Relaxed structures from a DFT study of a regular O atom near the interface of amorphous Al2O3 on amorphous InGaZn4O7

They can include metastable forms and reference structures, such as a clean host or a free molecule. Learned potentials proposed many of the starting structures, and made any amorphous part.

A reaction's end (Al52Ga11HIn11O155Zn44, charge +1), relaxed in HSE06:
274
Lattice="11 0 0 0 11 0 0 0 25.5228" pbc="T T T"
Al 3.588 1.346 0.016
Zn 3.584 4.404 0.041
Zn 0.549 1.329 0.139
O 5.59 3.935 0.195
O 8.582 7.838 0.155
Al 10.656 4.602 0.346
Zn 2.259 6.963 0.325
Zn 5.031 8.716 0.301
In 7.437 6.051 0.434
Zn 10.548 7.945 0.439
Ga 6.577 0.47 0.458
O 6.983 9.722 0.552
O 3.163 8.85 0.74
H 8.258 3.984 1.289
O 5.909 7.296 1.32
O 3.001 5.617 1.418
Zn 8.7 1.781 1.553
O 3.985 1.829 1.674
O 10.546 1.428 1.865
O 6.836 1.24 2.104
O 8.012 3.588 2.141
O 10.861 4.482 2.131
O 0.891 7.606 2.108
In 7.733 8.417 2.105
In 5.716 3.112 2.245
O 8.266 6.348 2.393
Zn 4.485 6.507 2.36
Zn 1.378 5.703 2.569
Zn 2.447 8.886 2.606
Zn 10.845 10.77 2.846
O 9.565 9.274 2.932
O 1.764 10.646 3.022
Ga 3.089 0.943 3.057
Zn 0.365 2.768 3.16
O 4.937 4.842 3.252
In 9.026 4.842 3.631
Zn 10.662 7.775 3.644
O 3.838 7.887 3.627
O 6.992 9.54 3.639
O 2.226 2.451 3.774
O 4.433 0.018 3.87
Zn 6.326 0.612 3.907
O 5.655 2.539 4.332
O 2.013 5.467 4.432
Zn 5.326 8.901 4.465
In 3.469 3.868 4.623
Ga 8.66 9.97 4.585
O 10.259 3.368 4.696
O 10.29 0.106 4.783
Zn 5.824 5.684 4.782
O 10.051 6.285 4.882
O 0.985 8.378 4.971
Zn 2.666 7.314 5.106
O 7.656 5.031 5.272
O 7.71 0.384 5.364
Zn 0.967 10.301 5.41
O 6.343 7.339 5.567
In 0.439 4.823 5.72
O 8.971 8.559 5.716
Zn 4.27 0.431 5.76
Zn 9.449 1.53 5.934
Ga 8.111 6.856 5.921
O 4.696 4.629 6.051
In 6.482 3.205 6.187
O 5.139 9.73 6.202
O 2.433 0.225 6.264
O 1.86 3.598 6.677
In 10.732 7.908 6.676
O 3.277 7.741 6.879
Zn 6.664 10.803 6.937
O 5.396 1.45 7.018
Zn 1.562 1.685 7.072
O 8.208 2.435 7.144
Zn 5.36 8.143 7.271
O 0.581 6.133 7.412
O 0.714 9.513 7.468
Zn 2.776 9.576 7.509
O 10.728 1.484 7.587
O 8.799 6.933 7.712
Zn 4.709 5.114 7.947
O 6.274 4.037 8.178
Zn 2.358 6.773 8.246
Ga 1.995 3.85 8.541
O 5.625 6.742 8.546
O 6.789 9.613 8.453
Zn 4.26 1.196 8.589
Zn 9.718 2.86 8.551
Zn 0.046 10.865 8.677
Zn 7.015 2.373 8.817
O 2.583 2.136 8.911
Zn 7.31 5.615 8.879
O 3.862 10.311 8.944
Zn 10.265 5.708 8.978
O 3.15 5.133 9.113
In 8.364 8.514 9.192
O 8.801 4.466 9.342
O 0.418 4.019 9.429
O 9.523 10.146 9.711
O 2.319 7.787 9.825
O 5.706 1.41 9.941
O 8.58 2.049 10.084
Zn 5.712 10.235 10.096
O 10.44 7.151 10.252
O 1.188 10.984 10.268
O 7.549 7.076 10.422
Zn 5.539 7.273 10.41
In 2.859 9.623 10.715
Ga 8.572 0.382 10.839
In 2.159 1.705 10.999
Ga 8.436 3.681 11.123
Ga 1.081 7.285 11.056
O 4.765 8.837 11.243
O 6.615 3.905 11.347
Zn 3.477 5.111 11.254
Ga 5.416 2.48 11.4
Zn 0.422 4.407 11.404
Zn 10.801 10.002 11.427
O 7.195 10.366 11.359
O 3.715 3.191 11.504
O 3.495 0.325 11.826
O 9.611 4.944 11.845
Zn 8.988 6.957 11.753
O 1.711 5.794 12.036
O 4.951 6.148 11.955
O 1.205 8.823 12.049
O 9.79 0.442 12.193
O 0.734 2.665 12.167
O 9.417 8.659 12.652
Zn 6.474 5.3 12.784
O 8.458 2.648 12.891
Zn 4.735 7.855 12.991
Zn 7.758 9.59 13.036
O 5.637 1.639 13.132
Ga 10.189 1.994 13.144
Al 4.125 0.547 13.428
O 8 6.244 13.616
Zn 0.028 8.586 13.703
Zn 9.666 5.291 13.805
O 3.009 7.549 13.889
Al 2.008 6.09 14.044
Ga 7.112 2.431 14.119
Zn 4.304 3.272 14.083
O 6.346 8.338 14.103
Zn 1.567 2.697 14.164
O 2.717 4.447 14.233
O 0.223 6.674 14.236
O 3.193 1.677 14.288
O 6.177 4.075 14.341
O 4.227 9.995 14.34
O 0.199 1.255 14.431
O 10.522 3.734 14.398
O 7.213 10.653 14.608
O 1.238 9.639 14.852
Al 7.564 7.322 14.976
Al 2.856 8.935 14.954
Al 5.793 9.773 15.246
Al 0.361 0.01 15.57
O 7.791 1.902 15.77
O 9.034 7.832 15.845
Al 8.121 0.195 15.982
O 4.335 5.703 16.012
O 1.819 6.028 15.998
O 9.705 10.431 15.963
Al 10.745 3.786 16.115
Al 2.954 4.449 16.149
Al 5.881 4.785 16.06
Al 0.178 6.72 16.062
O 4.576 3.259 16.165
O 6.806 6.382 16.233
O 1.481 3.275 16.262
O 5.321 0.18 16.545
O 10.089 5.43 16.587
O 3.172 8.423 16.6
O 6.356 8.911 16.693
O 7.378 4.166 16.981
Al 9.717 8.973 16.968
O 0.888 0.552 17.075
Al 4.823 1.793 17.112
O 0.315 8.2 17.072
O 9.835 2.887 17.25
Al 3.483 6.509 17.397
Al 1.596 2.017 17.53
Al 7.946 2.548 17.527
Al 8.525 5.383 17.535
O 7.721 0.028 17.724
Al 6.4 7.469 17.789
Al 1.903 8.66 17.83
O 3.264 1.549 17.936
O 3.052 4.743 17.932
Al 6.064 10.258 17.957
O 6.146 2.352 18.213
O 4.995 6.582 18.434
O 7.754 6.607 18.57
O 2.391 7.203 18.626
O 9.461 9.44 18.667
O 2.19 10.041 18.842
O 1.073 2.956 18.926
O 8.771 1.914 19.09
Al 10.177 3.09 19.1
O 9.146 4.588 19.094
O 5.961 8.841 19.064
Al 8.924 0.153 19.225
Al 3.296 0.353 19.239
O 5.057 0.145 19.296
Al 2.476 4.194 19.471
Al 5.705 3.12 19.718
O 3.907 3.127 20.104
O 6.42 4.711 20.068
O 1.116 5.298 20.079
Al 8.157 5.628 20.148
Al 5.162 5.955 20.071
Al 9.973 8.508 20.059
O 0.699 8.418 20.155
O 10.648 0.264 20.264
Al 2 6.966 20.329
Al 1.151 10.154 20.414
O 9.299 7.002 20.471
Al 5.003 8.671 20.538
O 7.733 10.831 20.541
O 3.551 5.595 20.648
O 2.416 0.437 20.784
Al 6.078 0.365 20.81
O 10.515 3.045 20.945
O 3.282 8.347 20.966
O 5.861 2.077 21.139
O 5.827 7.194 21.173
Al 0.551 4.371 21.434
O 9.484 9.193 21.639
O 5.268 10.02 21.623
Al 10.729 1.442 21.662
Al 4.213 2.64 21.836
O 8.369 5.539 22.037
O 2.164 3.775 22.066
O 1.802 6.643 22.137
Al 9.004 7.295 22.19
Al 8.391 10.518 22.196
O 0.916 10.092 22.354
O 9.219 1.151 22.518
Al 3.256 5.35 22.506
Al 2.314 0.333 22.573
Al 2.94 8.081 22.727
O 3.919 1.166 22.778
O 4.679 4.07 22.834
O 1.04 1.634 22.947
O 6.82 0.332 22.996
O 10.767 4.806 22.994
Al 5.931 7.265 23.031
O 7.619 7.918 23.036
O 4.178 6.85 23.153
O 10.411 7.502 23.269
Al 10.586 9.319 23.349
Al 5.035 10.588 23.336
O 7.55 3.367 23.421
Al 8.944 4.569 23.353
O 3.227 9.85 23.457
Al 7.894 1.644 23.564
Al 0.793 6.373 23.655
Al 1.619 3.292 23.785
O 8.948 9.983 23.867
Al 6.027 4.194 23.975
O 5.733 8.909 24.034
O 2.261 5.115 24.103
O 6.464 5.879 24.115
O 1.9 7.879 24.205
Al 7.681 8.949 24.522
O 2.991 2.765 24.793
O 5.002 0.404 25.048
Al 2.088 9.58 24.973
O 0.351 3.175 25.11
O 0.271 9.565 25.064
O 8.993 4.742 25.185
O 7.99 1.44 25.29
O 0.307 6.166 25.427
O 2.16 0.324 25.459
